Relaxed surfaces of Zr (P63/mmc)

Miller indices refer to the conventional cell with roughly a = 3.2 Å, c = 5.1 Å. A slab's termination, or an adsorbate's site, needn't be the most stable one. Unless it was free, the lattice is the bulk crystal's, which may come from another functional.

A (10-11) slab with N added as an adsorbate (NZr16), relaxed in RPBE with the first 8 atoms held:
17
Lattice="1.6301 5.922 0 -6.5203 0 0 0 0 22.8592" pbc="T T F"
Zr -3.26 2.439 6.37
Zr 0 2.439 6.37
Zr -4.89 5.142 6.76
Zr -1.63 5.142 6.76
Zr -4.89 1.201 8.693
Zr -1.63 1.201 8.693
Zr -3.26 3.937 9.099
Zr 0 3.937 9.099
Zr -1.637 5.757 11.247
Zr -4.893 5.764 11.277
Zr -1.631 2.575 11.638
Zr -4.886 2.548 11.663
Zr -3.184 4.37 13.665
Zr -0.077 4.413 13.663
Zr -3.222 1.269 14.009
Zr -0.024 1.327 14.033
N -1.626 2.815 14.045

A (11-20) slab with N added as an adsorbate (NZr24), relaxed in RPBE with the first 12 atoms held:
25
Lattice="5.2056 5.6468 0 -5.2056 5.6468 0 0 0 23.1504" pbc="T T F"
Zr 1.301 1.759 6.4
Zr -1.301 3.888 6.4
Zr 1.301 7.405 6.4
Zr -1.301 9.535 6.4
Zr -3.904 4.735 7.908
Zr 1.301 4.735 7.908
Zr -1.301 6.559 7.908
Zr 3.904 6.559 7.908
Zr 1.301 1.861 9.514
Zr -1.301 3.786 9.514
Zr 1.301 7.508 9.514
Zr -1.301 9.432 9.514
Zr -3.891 4.671 11.109
Zr 1.307 4.692 11.14
Zr -1.307 6.601 11.14
Zr 3.891 6.623 11.109
Zr -1.27 3.738 12.731
Zr 1.27 7.556 12.731
Zr 1.273 1.776 12.827
Zr -1.273 9.518 12.827
N 2.603 2.823 14.298
Zr -3.852 4.527 14.252
Zr 3.852 6.766 14.252
Zr 1.438 4.523 14.393
Zr -1.438 6.771 14.393

A (11-20) slab with N added as an adsorbate (NZr24), relaxed in RPBE with the first 12 atoms held:
25
Lattice="5.2056 5.6468 0 -5.2056 5.6468 0 0 0 23.1504" pbc="T T F"
Zr 1.301 1.759 6.4
Zr -1.301 3.888 6.4
Zr 1.301 7.405 6.4
Zr -1.301 9.535 6.4
Zr -3.904 4.735 7.908
Zr 1.301 4.735 7.908
Zr -1.301 6.559 7.908
Zr 3.904 6.559 7.908
Zr 1.301 1.861 9.514
Zr -1.301 3.786 9.514
Zr 1.301 7.508 9.514
Zr -1.301 9.432 9.514
Zr -3.904 4.623 11.089
Zr -1.256 6.661 11.147
Zr 3.859 6.661 11.147
Zr 1.301 4.768 11.257
Zr 1.301 1.827 12.434
Zr 1.301 7.557 12.769
Zr -1.297 3.877 12.896
Zr -1.305 9.524 12.896
Zr -3.904 4.748 14.321
Zr -0.961 1.236 14.364
Zr -1.642 6.883 14.364
Zr 1.301 3.542 14.66
N -3.904 6.971 14.686

A (11-20) slab with N added as an adsorbate (NZr24), relaxed in RPBE with the first 12 atoms held:
25
Lattice="5.2056 5.6468 0 -5.2056 5.6468 0 0 0 23.1504" pbc="T T F"
Zr 1.301 1.759 6.4
Zr -1.301 3.888 6.4
Zr 1.301 7.405 6.4
Zr -1.301 9.535 6.4
Zr -3.904 4.735 7.908
Zr 1.301 4.735 7.908
Zr -1.301 6.559 7.908
Zr 3.904 6.559 7.908
Zr 1.301 1.861 9.514
Zr -1.301 3.786 9.514
Zr 1.301 7.508 9.514
Zr -1.301 9.432 9.514
Zr 1.289 4.66 11.115
Zr -1.289 6.634 11.115
Zr -3.933 4.737 11.197
Zr 3.933 6.557 11.197
Zr -1.325 3.767 12.745
Zr 1.325 7.527 12.745
Zr 1.319 1.866 12.759
Zr -1.319 9.427 12.759
N 0 0 12.913
Zr -3.943 4.559 14.316
Zr 1.251 4.571 14.253
Zr -1.251 6.722 14.253
Zr 3.943 6.735 14.316

A (11-22) slab with N added as an adsorbate (NZr28), relaxed in RPBE with the first 16 atoms held:
29
Lattice="5.6468 6.1422 0 -5.6468 6.1422 0 0 0 23.2891" pbc="T T F"
Zr 0.974 2.355 6.443
Zr -3.797 5.427 6.443
Zr 1.85 5.427 6.443
Zr 0.974 8.498 6.443
Zr -0.859 4.549 7.645
Zr -1.964 7.62 7.645
Zr 3.682 7.62 7.645
Zr -0.859 10.692 7.645
Zr 1.913 3.827 8.982
Zr -4.736 6.898 8.982
Zr 0.91 6.898 8.982
Zr 1.913 9.969 8.982
Zr -0.986 2.919 10.395
Zr -1.838 5.99 10.395
Zr 3.809 5.99 10.395
Zr -0.986 9.061 10.395
Zr 0.896 5.085 11.804
Zr -3.725 8.142 11.823
Zr 1.897 8.141 11.832
Zr 0.946 11.182 11.793
Zr -0.826 1.298 13.073
Zr 3.728 4.362 13.116
Zr -1.899 4.364 13.266
Zr -0.909 7.305 13.281
N -0.007 5.351 13.981
Zr -3.917 6.443 14.348
Zr 1.031 3.514 14.421
Zr 1.813 6.482 14.392
Zr 0.932 9.583 14.377

A (20-25) slab (Zr30), relaxed in r2SCAN:
30
Lattice="3.2455 0 0 1.6228 17.4269 0 0 0 27.604" pbc="T T F"
Zr 3.246 16.902 8.212
Zr 1.623 7.121 8.649
Zr 1.623 3.087 8.663
Zr 1.623 14.384 8.938
Zr 1.623 10.43 9.293
Zr 3.246 0.952 10.238
Zr 3.246 5.136 10.277
Zr 3.246 12.564 10.859
Zr 3.246 8.36 10.955
Zr 3.246 15.768 11.309
Zr 1.623 3.036 11.989
Zr 1.623 10.487 12.572
Zr 1.623 6.18 12.762
Zr 3.246 0.505 13.138
Zr 1.623 13.701 13.299
Zr 3.246 8.334 14.305
Zr 3.246 4.102 14.466
Zr 3.246 15.854 14.842
Zr 3.246 11.547 15.032
Zr 1.623 1.572 15.615
Zr 1.623 6.266 16.295
Zr 1.623 13.675 16.649
Zr 1.623 9.47 16.745
Zr 1.623 16.898 17.327
Zr 3.246 3.656 17.366
Zr 3.246 11.604 18.311
Zr 3.246 7.65 18.666
Zr 1.623 1.521 18.941
Zr 3.246 14.913 18.955
Zr 1.623 5.132 19.392

A (20-25) slab (Zr44), relaxed in r2SCAN:
44
Lattice="3.2455 0 0 1.6228 17.4269 0 0 0 33.4212" pbc="T T F"
Zr 3.246 16.887 8.245
Zr 1.623 3.028 8.584
Zr 1.623 7.308 8.559
Zr 1.623 14.453 9.055
Zr 1.623 10.533 9.317
Zr 3.246 5.22 10.084
Zr 3.246 0.937 10.243
Zr 3.246 8.403 10.925
Zr 3.246 12.644 10.915
Zr 3.246 15.88 11.488
Zr 1.623 3.094 11.802
Zr 1.623 6.128 12.642
Zr 1.623 10.53 12.585
Zr 3.246 0.724 13.283
Zr 1.623 13.66 13.397
Zr 3.246 8.313 14.193
Zr 3.246 3.877 14.371
Zr 3.246 15.924 14.863
Zr 3.246 11.41 15.146
Zr 1.623 1.56 15.899
Zr 1.623 6.108 15.923
Zr 1.623 13.692 16.617
Zr 1.623 9.122 16.805
Zr 3.246 3.828 17.522
Zr 1.623 16.707 17.499
Zr 3.246 11.405 18.275
Zr 3.246 6.891 18.558
Zr 1.623 1.51 19.05
Zr 3.246 14.502 19.228
Zr 1.623 9.154 20.024
Zr 1.623 4.664 20.139
Zr 1.623 12.285 20.836
Zr 1.623 16.686 20.779
Zr 3.246 2.294 21.619
Zr 3.246 6.934 21.933
Zr 3.246 10.171 22.506
Zr 3.246 14.412 22.496
Zr 1.623 4.45 23.178
Zr 1.623 0.168 23.337
Zr 1.623 12.282 24.104
Zr 1.623 8.361 24.366
Zr 3.246 2.36 24.837
Zr 1.623 15.506 24.863
Zr 3.246 5.927 25.176
